Relaxed structures: R-3m Bi2Te3(0001) on Cmcm La3TaO7(110)

6 cells of Bi2Te3(0001) on 2 of La3TaO7(110), with [10-10] along [001]; the film is strained by +2.2% and +1.8% in the plane and −2.5% along its normal. The learned potential PET-MAD placed the film on the substrate, for up to three pairs of terminations. DFT then relaxed up to 6 Å on each side of the interface, with the rest of the substrate held and the rest of the film rigid, and the same atoms of each slab alone.

The interface (36 Bi, 36 La, 84 O, 12 Ta and 54 Te atoms), relaxed in r2SCAN+rVV10:
222
Lattice="0 7.7489 0 -13.4709 0 0 0 0 64" pbc="T T F"
La -12.542 7.46 7.656
La -5.806 7.46 7.656
O -7.102 5.897 7.945
O -0.366 5.897 7.945
O -7.123 1.553 8.147
O -0.387 1.553 8.147
La -9.271 2.221 8.189
La -2.535 2.221 8.189
O -10.286 0.122 8.456
O -3.55 0.122 8.456
O -10.578 4.067 8.525
O -3.842 4.067 8.525
La -7.648 5.717 10.129
La -0.913 5.717 10.129
O -12.449 7.399 10.076
O -5.714 7.399 10.076
O -10.97 1.979 10.198
O -4.234 1.979 10.198
O -8.654 3.411 10.249
O -1.919 3.411 10.249
Ta -10.69 3.961 10.42
Ta -3.955 3.961 10.42
Ta -10.513 0.047 10.457
Ta -3.777 0.047 10.457
La -6.746 1.91 10.537
La -0.011 1.91 10.537
O -8.613 0.313 10.726
O -1.878 0.313 10.726
O -12.562 4.203 10.655
O -5.826 4.203 10.655
O -10.191 5.848 10.749
O -3.456 5.848 10.749
O -10.864 0.252 12.375
O -4.128 0.252 12.375
O -10.579 3.675 12.428
O -3.843 3.675 12.428
O -7.368 5.85 12.527
O -0.632 5.85 12.527
O -7.106 1.937 12.874
O -0.371 1.937 12.874
La -11.779 5.812 13.069
La -5.043 5.812 13.069
La -8.416 0 13.525
La -1.681 0 13.525
La -8.416 3.875 13.525
La -1.681 3.875 13.525
La -11.789 1.937 13.981
La -5.054 1.937 13.981
O -9.726 5.812 14.176
O -2.991 5.812 14.176
O -9.511 1.937 14.495
O -2.776 1.937 14.495
O -12.675 4.141 14.711
O -5.939 4.141 14.711
O -12.675 7.482 14.711
O -5.939 7.482 14.711
O -13.321 1.937 16.242
O -6.585 1.937 16.242
O -8.247 4.141 16.266
O -1.511 4.141 16.266
O -8.247 7.482 16.266
O -1.511 7.482 16.266
La -10.105 5.812 16.481
La -3.369 5.812 16.481
Ta -13.048 0 16.647
Ta -6.312 0 16.647
Ta -13.048 3.875 16.647
Ta -6.312 3.875 16.647
La -9.255 1.937 16.813
La -2.52 1.937 16.813
O -11.113 0.267 17.028
O -4.378 0.267 17.028
O -11.113 3.608 17.028
O -4.378 3.608 17.028
O -12.775 5.812 17.052
O -6.039 5.812 17.052
O -13.421 0.267 18.583
O -6.685 0.267 18.583
O -13.421 3.608 18.583
O -6.685 3.608 18.583
O -9.849 5.812 18.799
O -3.113 5.812 18.799
O -9.633 1.937 19.118
O -2.898 1.937 19.118
La -7.571 5.812 19.312
La -0.835 5.812 19.312
La -10.944 0 19.769
La -4.208 0 19.769
La -10.944 3.875 19.769
La -4.208 3.875 19.769
La -7.581 1.937 20.225
La -0.846 1.937 20.225
O -12.285 5.753 20.474
O -5.56 5.776 20.451
O -5.292 1.986 20.771
O -8.668 7.519 20.826
O -1.865 7.525 20.813
O -12.001 2.002 20.851
O -8.557 4.15 20.952
O -1.694 4.195 20.966
O -10.838 7.409 22.425
O -4.053 7.451 22.362
O -9.183 1.969 22.496
O -2.41 1.996 22.458
O -4.037 4.155 22.496
La -12.666 5.813 22.742
La -5.857 5.865 22.742
Ta -2.087 0.022 22.784
Ta -2.179 3.901 22.818
O -10.747 4.215 22.813
Ta -8.81 7.736 22.811
O -0.179 0.349 22.906
O -6.935 0.363 22.869
Ta -8.82 3.846 22.865
La -11.694 1.788 23.149
La -4.993 1.84 23.191
O -6.884 3.597 23.224
O -8.459 5.846 23.207
O -1.756 5.869 23.228
O -0.198 3.501 23.29
O -9.489 0.167 24.615
O -2.703 0.284 24.601
O -2.396 3.919 24.837
O -8.999 3.844 24.885
O -5.314 5.585 25.042
O -12.347 5.354 25.157
La -10.144 5.828 25.191
O -5.519 2.159 25.396
La -3.241 6.059 25.449
La -0.25 3.594 25.59
O -12.262 1.761 25.664
La -6.737 3.772 25.704
Te -11.542 1.507 27.529
Te -2.41 1.5 28.26
Te -7.014 1.416 28.391
Te -9.146 5.353 28.44
Te -0.26 5.389 28.431
Te -4.683 5.274 28.482
Bi -0.018 0.374 29.777
Bi -9.427 0.33 29.944
Bi -11.362 3.794 29.852
Bi -4.703 0.178 30.05
Bi -6.951 3.949 30.137
Bi -2.398 4.036 30.095
Te -4.692 2.726 32.003
Te -0.144 2.743 31.97
Te -9.214 2.766 31.976
Te -11.428 6.61 32.004
Te -6.871 6.624 32.005
Te -2.422 6.643 31.975
Bi -11.413 1.47 33.992
Bi -6.923 1.47 33.992
Bi -2.432 1.47 33.992
Bi -9.168 5.344 33.992
Bi -4.678 5.344 33.992
Bi -0.187 5.344 33.992
Te -9.167 0.181 35.663
Te -4.677 0.181 35.663
Te -0.187 0.181 35.663
Te -11.413 4.056 35.663
Te -6.922 4.056 35.663
Te -2.432 4.056 35.663
Te -9.167 2.752 38.6
Te -4.677 2.752 38.6
Te -0.187 2.752 38.6
Te -11.412 6.627 38.6
Te -6.922 6.627 38.6
Te -2.432 6.627 38.6
Bi -11.413 1.464 40.272
Bi -6.922 1.464 40.272
Bi -2.432 1.464 40.272
Bi -9.167 5.338 40.272
Bi -4.677 5.338 40.272
Bi -0.187 5.338 40.272
Te -9.167 0.175 42.266
Te -4.677 0.175 42.266
Te -0.187 0.175 42.266
Te -11.413 4.05 42.266
Te -6.922 4.05 42.266
Te -2.432 4.05 42.266
Bi -9.168 2.761 44.261
Bi -4.678 2.761 44.261
Bi -0.187 2.761 44.261
Bi -11.413 6.636 44.261
Bi -6.923 6.636 44.261
Bi -2.432 6.636 44.261
Te -11.413 1.473 45.933
Te -6.922 1.473 45.933
Te -2.432 1.473 45.933
Te -9.167 5.347 45.933
Te -4.677 5.347 45.933
Te -0.187 5.347 45.933
Te -9.167 0.17 48.869
Te -4.677 0.17 48.869
Te -0.187 0.17 48.869
Te -11.412 4.044 48.869
Te -6.922 4.044 48.869
Te -2.432 4.044 48.869
Bi -9.167 2.756 50.541
Bi -4.677 2.756 50.541
Bi -0.187 2.756 50.541
Bi -11.413 6.63 50.541
Bi -6.922 6.63 50.541
Bi -2.432 6.63 50.541
Te -11.409 1.473 52.536
Te -6.919 1.473 52.536
Te -2.428 1.473 52.536
Te -9.164 5.347 52.536
Te -4.673 5.347 52.536
Te -0.183 5.347 52.536
Bi -9.161 0.186 54.566
Bi -4.671 0.186 54.566
Bi -0.18 0.186 54.566
Bi -11.406 4.06 54.566
Bi -6.916 4.06 54.566
Bi -2.425 4.06 54.566
Te -9.161 2.772 56.228
Te -4.67 2.772 56.228
Te -0.18 2.772 56.228
Te -11.406 6.646 56.228
Te -6.916 6.646 56.228
Te -2.425 6.646 56.228

The strained slab of R-3m Bi2Te3(0001) alone (36 Bi and 54 Te atoms), relaxed in r2SCAN+rVV10:
90
Lattice="0 7.7489 0 -13.4709 0 0 0 0 40.96" pbc="T T F"
Te -11.392 1.37 6.531
Te -6.902 1.37 6.531
Te -2.412 1.37 6.531
Te -9.147 5.245 6.531
Te -4.657 5.245 6.531
Te -0.166 5.245 6.531
Bi -9.147 0.088 8.191
Bi -4.657 0.088 8.191
Bi -0.166 0.088 8.191
Bi -11.392 3.962 8.191
Bi -6.902 3.962 8.191
Bi -2.412 3.962 8.191
Te -9.148 2.675 10.196
Te -4.657 2.675 10.196
Te -0.167 2.675 10.196
Te -11.393 6.549 10.196
Te -6.902 6.549 10.196
Te -2.412 6.549 10.196
Bi -11.393 1.392 12.205
Bi -6.903 1.392 12.205
Bi -2.413 1.392 12.205
Bi -9.148 5.267 12.205
Bi -4.658 5.267 12.205
Bi -0.168 5.267 12.205
Te -9.148 0.104 13.877
Te -4.658 0.104 13.877
Te -0.167 0.104 13.877
Te -11.393 3.978 13.877
Te -6.903 3.978 13.877
Te -2.412 3.978 13.877
Te -9.148 2.675 16.813
Te -4.657 2.675 16.813
Te -0.167 2.675 16.813
Te -11.393 6.549 16.813
Te -6.902 6.549 16.813
Te -2.412 6.549 16.813
Bi -11.393 1.387 18.486
Bi -6.903 1.387 18.486
Bi -2.413 1.387 18.486
Bi -9.148 5.261 18.486
Bi -4.658 5.261 18.486
Bi -0.167 5.261 18.486
Te -9.148 0.098 20.48
Te -4.658 0.098 20.48
Te -0.167 0.098 20.48
Te -11.393 3.972 20.48
Te -6.903 3.972 20.48
Te -2.412 3.972 20.48
Bi -9.148 2.684 22.474
Bi -4.658 2.684 22.474
Bi -0.168 2.684 22.474
Bi -11.393 6.558 22.474
Bi -6.903 6.558 22.474
Bi -2.413 6.558 22.474
Te -11.393 1.395 24.146
Te -6.903 1.395 24.146
Te -2.412 1.395 24.146
Te -9.148 5.27 24.146
Te -4.658 5.27 24.146
Te -0.167 5.27 24.146
Te -9.148 0.092 27.083
Te -4.657 0.092 27.083
Te -0.167 0.092 27.083
Te -11.393 3.966 27.083
Te -6.902 3.966 27.083
Te -2.412 3.966 27.083
Bi -9.148 2.678 28.755
Bi -4.658 2.678 28.755
Bi -0.167 2.678 28.755
Bi -11.393 6.553 28.755
Bi -6.903 6.553 28.755
Bi -2.413 6.553 28.755
Te -11.389 1.395 30.75
Te -6.899 1.395 30.75
Te -2.409 1.395 30.75
Te -9.144 5.27 30.75
Te -4.654 5.27 30.75
Te -0.164 5.27 30.75
Bi -9.141 0.108 32.779
Bi -4.651 0.108 32.779
Bi -0.161 0.108 32.779
Bi -11.386 3.983 32.779
Bi -6.896 3.983 32.779
Bi -2.406 3.983 32.779
Te -9.141 2.694 34.441
Te -4.651 2.694 34.441
Te -0.161 2.694 34.441
Te -11.386 6.569 34.441
Te -6.896 6.569 34.441
Te -2.406 6.569 34.441

The interface (36 Bi, 36 La, 84 O, 12 Ta and 54 Te atoms), relaxed in r2SCAN+rVV10:
222
Lattice="0 7.7489 0 -13.4709 0 0 0 0 64" pbc="T T F"
O -11.168 1.428 6.968
O -4.432 1.428 6.968
La -12.294 0.002 7.976
La -5.559 0.002 7.976
La -9.464 2.03 8.228
La -2.728 2.03 8.228
O -7.25 1.352 8.609
O -0.514 1.352 8.609
O -10.121 7.594 9.011
O -3.386 7.594 9.011
O -9.819 4.165 9.12
O -3.084 4.165 9.12
O -10.868 1.977 10.442
O -4.133 1.977 10.442
O -12.438 7.422 10.473
O -5.702 7.422 10.473
O -12.45 4.251 10.637
O -5.714 4.251 10.637
La -7.663 5.769 10.662
La -0.927 5.769 10.662
Ta -10.497 0.011 10.917
Ta -3.762 0.011 10.917
La -6.824 1.972 10.927
La -0.088 1.972 10.927
Ta -10.549 3.9 10.867
Ta -3.813 3.9 10.867
O -8.585 0.261 11.314
O -1.85 0.261 11.314
O -10.226 5.852 11.313
O -3.49 5.852 11.313
O -8.544 3.628 11.376
O -1.809 3.628 11.376
O -10.893 0.291 12.819
O -4.158 0.291 12.819
O -10.804 3.633 12.842
O -4.069 3.633 12.842
O -7.34 5.842 12.868
O -0.605 5.842 12.868
O -7.106 1.937 13.282
O -0.371 1.937 13.282
La -11.779 5.812 13.477
La -5.043 5.812 13.477
La -8.416 0 13.933
La -1.681 0 13.933
La -8.416 3.875 13.933
La -1.681 3.875 13.933
La -11.789 1.937 14.389
La -5.054 1.937 14.389
O -9.726 5.812 14.584
O -2.991 5.812 14.584
O -9.511 1.937 14.903
O -2.776 1.937 14.903
O -12.675 4.141 15.118
O -5.939 4.141 15.118
O -12.675 7.482 15.118
O -5.939 7.482 15.118
O -13.321 1.937 16.65
O -6.585 1.937 16.65
O -8.247 4.141 16.674
O -1.511 4.141 16.674
O -8.247 7.482 16.674
O -1.511 7.482 16.674
La -10.105 5.812 16.888
La -3.369 5.812 16.888
Ta -13.048 0 17.055
Ta -6.312 0 17.055
Ta -13.048 3.875 17.055
Ta -6.312 3.875 17.055
La -9.255 1.937 17.221
La -2.52 1.937 17.221
O -11.113 0.267 17.436
O -4.378 0.267 17.436
O -11.113 3.608 17.436
O -4.378 3.608 17.436
O -12.775 5.812 17.459
O -6.039 5.812 17.459
O -13.421 0.267 18.991
O -6.685 0.267 18.991
O -13.421 3.608 18.991
O -6.685 3.608 18.991
O -9.849 5.812 19.206
O -3.113 5.812 19.206
O -9.633 1.937 19.525
O -2.898 1.937 19.525
La -7.571 5.812 19.72
La -0.835 5.812 19.72
La -10.944 0 20.176
La -4.208 0 20.176
La -10.944 3.875 20.176
La -4.208 3.875 20.176
La -7.581 1.937 20.633
La -0.846 1.937 20.633
O -12.299 5.782 20.891
O -5.566 5.755 20.9
O -5.277 1.967 21.24
O -12.023 1.961 21.251
O -8.501 4.161 21.281
O -1.696 4.176 21.347
O -8.548 7.503 21.282
O -1.817 7.508 21.282
O -10.819 7.495 22.707
O -4.087 7.499 22.662
O -9.134 1.968 22.812
O -2.378 1.976 22.838
O -10.784 4.121 22.82
O -4.017 4.115 22.859
Ta -8.813 0.015 23.244
Ta -2.083 0.003 23.24
Ta -8.875 3.888 23.183
Ta -2.113 3.879 23.239
La -12.553 5.838 23.197
La -5.806 5.828 23.209
La -4.934 1.85 23.447
O -6.919 0.371 23.513
O -0.193 0.371 23.506
La -11.684 1.861 23.46
O -6.929 3.54 23.608
O -0.165 3.553 23.713
O -8.493 5.842 23.673
O -1.754 5.856 23.691
O -2.967 0.269 24.938
O -9.62 0.259 24.975
O -9.23 3.721 25.109
O -2.441 3.774 25.183
O -5.37 5.19 25.503
O -12.085 5.287 25.531
La -9.896 5.891 25.912
La -3.197 5.929 25.942
La -7.049 3.773 26.078
La -0.282 3.909 26.174
O -8.135 5.223 27.203
O -1.37 5.456 27.206
Te -10.92 3.188 29.024
Te -13.099 7.019 29.004
Te -8.642 7.123 29.119
Te -1.899 3.124 29.18
Te -4.152 7.061 29.224
Te -6.306 3.138 29.315
Bi -10.924 0.573 30.72
Bi -8.673 4.516 30.714
Bi -1.816 0.576 30.782
Bi -13.094 4.465 30.764
Bi -6.436 0.589 30.927
Bi -4.074 4.503 30.922
Te -4.099 1.85 32.822
Te -13.134 1.903 32.835
Te -8.608 1.915 32.827
Te -6.401 5.698 32.789
Te -1.856 5.722 32.839
Te -10.855 5.757 32.762
Bi -10.857 3.152 34.82
Bi -6.367 3.152 34.82
Bi -1.876 3.152 34.82
Bi -13.102 7.027 34.82
Bi -8.612 7.027 34.82
Bi -4.122 7.027 34.82
Te -10.857 0.566 36.492
Te -6.366 0.566 36.492
Te -1.876 0.566 36.492
Te -13.102 4.441 36.492
Te -8.612 4.441 36.492
Te -4.121 4.441 36.492
Te -13.102 1.87 39.428
Te -8.611 1.87 39.428
Te -4.121 1.87 39.428
Te -10.857 5.744 39.428
Te -6.366 5.744 39.428
Te -1.876 5.744 39.428
Bi -10.857 3.158 41.1
Bi -6.367 3.158 41.1
Bi -1.876 3.158 41.1
Bi -13.102 7.032 41.1
Bi -8.612 7.032 41.1
Bi -4.121 7.032 41.1
Te -10.857 0.572 43.094
Te -6.366 0.572 43.094
Te -1.876 0.572 43.094
Te -13.102 4.447 43.094
Te -8.612 4.447 43.094
Te -4.121 4.447 43.094
Bi -13.102 1.861 45.089
Bi -8.612 1.861 45.089
Bi -4.122 1.861 45.089
Bi -10.857 5.735 45.089
Bi -6.367 5.735 45.089
Bi -1.876 5.735 45.089
Te -10.857 3.149 46.761
Te -6.366 3.149 46.761
Te -1.876 3.149 46.761
Te -13.102 7.024 46.761
Te -8.612 7.024 46.761
Te -4.121 7.024 46.761
Te -10.857 0.578 49.697
Te -6.366 0.578 49.697
Te -1.876 0.578 49.697
Te -13.102 4.452 49.697
Te -8.611 4.452 49.697
Te -4.121 4.452 49.697
Bi -13.102 1.866 51.37
Bi -8.612 1.866 51.37
Bi -4.121 1.866 51.37
Bi -10.857 5.741 51.37
Bi -6.367 5.741 51.37
Bi -1.876 5.741 51.37
Te -10.853 3.149 53.364
Te -6.363 3.149 53.364
Te -1.872 3.149 53.364
Te -13.098 7.024 53.364
Te -8.608 7.024 53.364
Te -4.118 7.024 53.364
Bi -10.85 0.562 55.394
Bi -6.36 0.562 55.394
Bi -1.87 0.562 55.394
Bi -13.095 4.436 55.394
Bi -8.605 4.436 55.394
Bi -4.115 4.436 55.394
Te -13.095 1.85 57.056
Te -8.605 1.85 57.056
Te -4.115 1.85 57.056
Te -10.85 5.725 57.056
Te -6.36 5.725 57.056
Te -1.869 5.725 57.056

The interface (36 Bi, 36 La, 84 O, 12 Ta and 54 Te atoms), relaxed in r2SCAN+rVV10:
222
Lattice="0 7.7489 0 -13.4709 0 0 0 0 64" pbc="T T F"
O -11.256 6.614 6.642
O -4.521 6.614 6.642
La -9.476 5.746 7.57
La -2.741 5.746 7.57
La -12.337 7.738 8.055
La -5.601 7.738 8.055
O -7.397 6.452 8.281
O -0.661 6.452 8.281
O -10.229 7.333 9.099
O -3.493 7.333 9.099
O -9.849 4.261 9.196
O -3.114 4.261 9.196
O -11 1.951 10.596
O -4.265 1.951 10.596
O -12.527 7.537 10.568
O -5.792 7.537 10.568
O -12.48 4.189 10.742
O -5.745 4.189 10.742
La -7.606 5.791 10.686
La -0.87 5.791 10.686
Ta -10.531 0.029 10.993
Ta -3.796 0.029 10.993
Ta -10.561 3.84 10.951
Ta -3.826 3.84 10.951
La -6.874 2.006 11.127
La -0.139 2.006 11.127
O -8.619 0.316 11.329
O -1.884 0.316 11.329
O -10.322 5.845 11.42
O -3.586 5.845 11.42
O -8.582 3.607 11.469
O -1.847 3.607 11.469
O -10.881 0.274 12.912
O -4.146 0.274 12.912
O -10.819 3.614 12.927
O -4.083 3.614 12.927
O -7.341 5.863 12.994
O -0.605 5.863 12.994
O -7.106 1.937 13.371
O -0.371 1.937 13.371
La -11.779 5.812 13.566
La -5.043 5.812 13.566
La -8.416 0 14.022
La -1.681 0 14.022
La -8.416 3.875 14.022
La -1.681 3.875 14.022
La -11.789 1.937 14.478
La -5.054 1.937 14.478
O -9.726 5.812 14.673
O -2.991 5.812 14.673
O -9.511 1.937 14.992
O -2.776 1.937 14.992
O -12.675 4.141 15.207
O -5.939 4.141 15.207
O -12.675 7.482 15.207
O -5.939 7.482 15.207
O -13.321 1.937 16.739
O -6.585 1.937 16.739
O -8.247 4.141 16.763
O -1.511 4.141 16.763
O -8.247 7.482 16.763
O -1.511 7.482 16.763
La -10.105 5.812 16.977
La -3.369 5.812 16.977
Ta -13.048 0 17.143
Ta -6.312 0 17.143
Ta -13.048 3.875 17.143
Ta -6.312 3.875 17.143
La -9.255 1.937 17.31
La -2.52 1.937 17.31
O -11.113 0.267 17.524
O -4.378 0.267 17.524
O -11.113 3.608 17.524
O -4.378 3.608 17.524
O -12.775 5.812 17.548
O -6.039 5.812 17.548
O -13.421 0.267 19.08
O -6.685 0.267 19.08
O -13.421 3.608 19.08
O -6.685 3.608 19.08
O -9.849 5.812 19.295
O -3.113 5.812 19.295
O -9.633 1.937 19.614
O -2.898 1.937 19.614
La -7.571 5.812 19.809
La -0.835 5.812 19.809
La -10.944 0 20.265
La -4.208 0 20.265
La -10.944 3.875 20.265
La -4.208 3.875 20.265
La -7.581 1.937 20.721
La -0.846 1.937 20.721
O -12.312 5.783 21.037
O -5.572 5.769 21.036
O -12.021 1.992 21.278
O -5.278 2.002 21.272
O -8.495 4.148 21.395
O -1.724 4.151 21.441
O -8.556 7.489 21.352
O -1.81 7.491 21.359
O -4.046 7.487 22.749
O -10.778 7.482 22.798
O -9.046 1.969 22.881
O -2.3 1.974 22.91
O -10.737 4.168 23.028
O -3.986 4.166 23.068
La -12.474 5.873 23.239
La -5.723 5.878 23.232
Ta -8.826 3.891 23.312
Ta -8.797 7.697 23.326
Ta -2.069 7.698 23.315
Ta -2.078 3.892 23.355
O -6.885 0.314 23.531
O -0.166 0.318 23.559
La -11.701 1.888 23.596
La -4.986 1.892 23.592
O -8.386 5.822 23.723
O -1.662 5.831 23.724
O -6.838 3.657 23.756
O -0.091 3.664 23.836
O -2.938 0.383 25.022
O -9.564 0.406 25.054
O -9.106 3.43 25.241
O -2.35 3.448 25.305
O -11.948 2.414 25.98
O -5.267 2.464 25.985
La -7.012 3.797 26.232
La -0.235 3.682 26.298
La -3.206 1.764 26.718
La -9.901 1.814 26.761
O -1.197 2.297 27.681
O -8.093 2.707 27.771
Te -13.169 0.305 29.483
Te -8.614 0.224 29.623
Te -10.943 4.155 29.564
Te -2.001 4.206 29.6
Te -4.212 0.228 29.695
Te -6.327 4.18 29.675
Bi -1.887 1.588 31.206
Bi -13.16 5.535 31.22
Bi -10.942 1.541 31.257
Bi -6.444 1.579 31.312
Bi -8.678 5.442 31.255
Bi -4.138 5.416 31.352
Te -13.147 2.834 33.24
Te -10.909 6.715 33.249
Te -8.68 2.817 33.279
Te -4.154 2.815 33.259
Te -6.488 6.739 33.294
Te -1.862 6.775 33.301
Bi -13.153 0.253 35.28
Bi -8.662 0.253 35.28
Bi -4.172 0.253 35.28
Bi -10.908 4.128 35.28
Bi -6.417 4.128 35.28
Bi -1.927 4.128 35.28
Te -10.907 1.542 36.952
Te -6.417 1.542 36.952
Te -1.927 1.542 36.952
Te -13.152 5.416 36.952
Te -8.662 5.416 36.952
Te -4.172 5.416 36.952
Te -13.152 2.845 39.889
Te -8.662 2.845 39.889
Te -4.171 2.845 39.889
Te -10.907 6.719 39.889
Te -6.417 6.719 39.889
Te -1.926 6.719 39.889
Bi -13.152 0.259 41.561
Bi -8.662 0.259 41.561
Bi -4.172 0.259 41.561
Bi -10.907 4.133 41.561
Bi -6.417 4.133 41.561
Bi -1.927 4.133 41.561
Te -10.907 1.547 43.555
Te -6.417 1.547 43.555
Te -1.927 1.547 43.555
Te -13.152 5.422 43.555
Te -8.662 5.422 43.555
Te -4.172 5.422 43.555
Bi -13.153 2.836 45.55
Bi -8.662 2.836 45.55
Bi -4.172 2.836 45.55
Bi -10.908 6.711 45.55
Bi -6.417 6.711 45.55
Bi -1.927 6.711 45.55
Te -13.152 0.25 47.221
Te -8.662 0.25 47.221
Te -4.172 0.25 47.221
Te -10.907 4.125 47.221
Te -6.417 4.125 47.221
Te -1.927 4.125 47.221
Te -10.907 1.553 50.158
Te -6.417 1.553 50.158
Te -1.926 1.553 50.158
Te -13.152 5.428 50.158
Te -8.662 5.428 50.158
Te -4.171 5.428 50.158
Bi -13.152 2.842 51.83
Bi -8.662 2.842 51.83
Bi -4.172 2.842 51.83
Bi -10.907 6.716 51.83
Bi -6.417 6.716 51.83
Bi -1.927 6.716 51.83
Te -13.149 0.25 53.825
Te -8.658 0.25 53.825
Te -4.168 0.25 53.825
Te -10.904 4.124 53.825
Te -6.413 4.124 53.825
Te -1.923 4.124 53.825
Bi -10.901 1.537 55.855
Bi -6.41 1.537 55.855
Bi -1.92 1.537 55.855
Bi -13.146 5.412 55.855
Bi -8.655 5.412 55.855
Bi -4.165 5.412 55.855
Te -13.146 2.826 57.516
Te -8.655 2.826 57.516
Te -4.165 2.826 57.516
Te -10.9 6.7 57.516
Te -6.41 6.7 57.516
Te -1.92 6.7 57.516
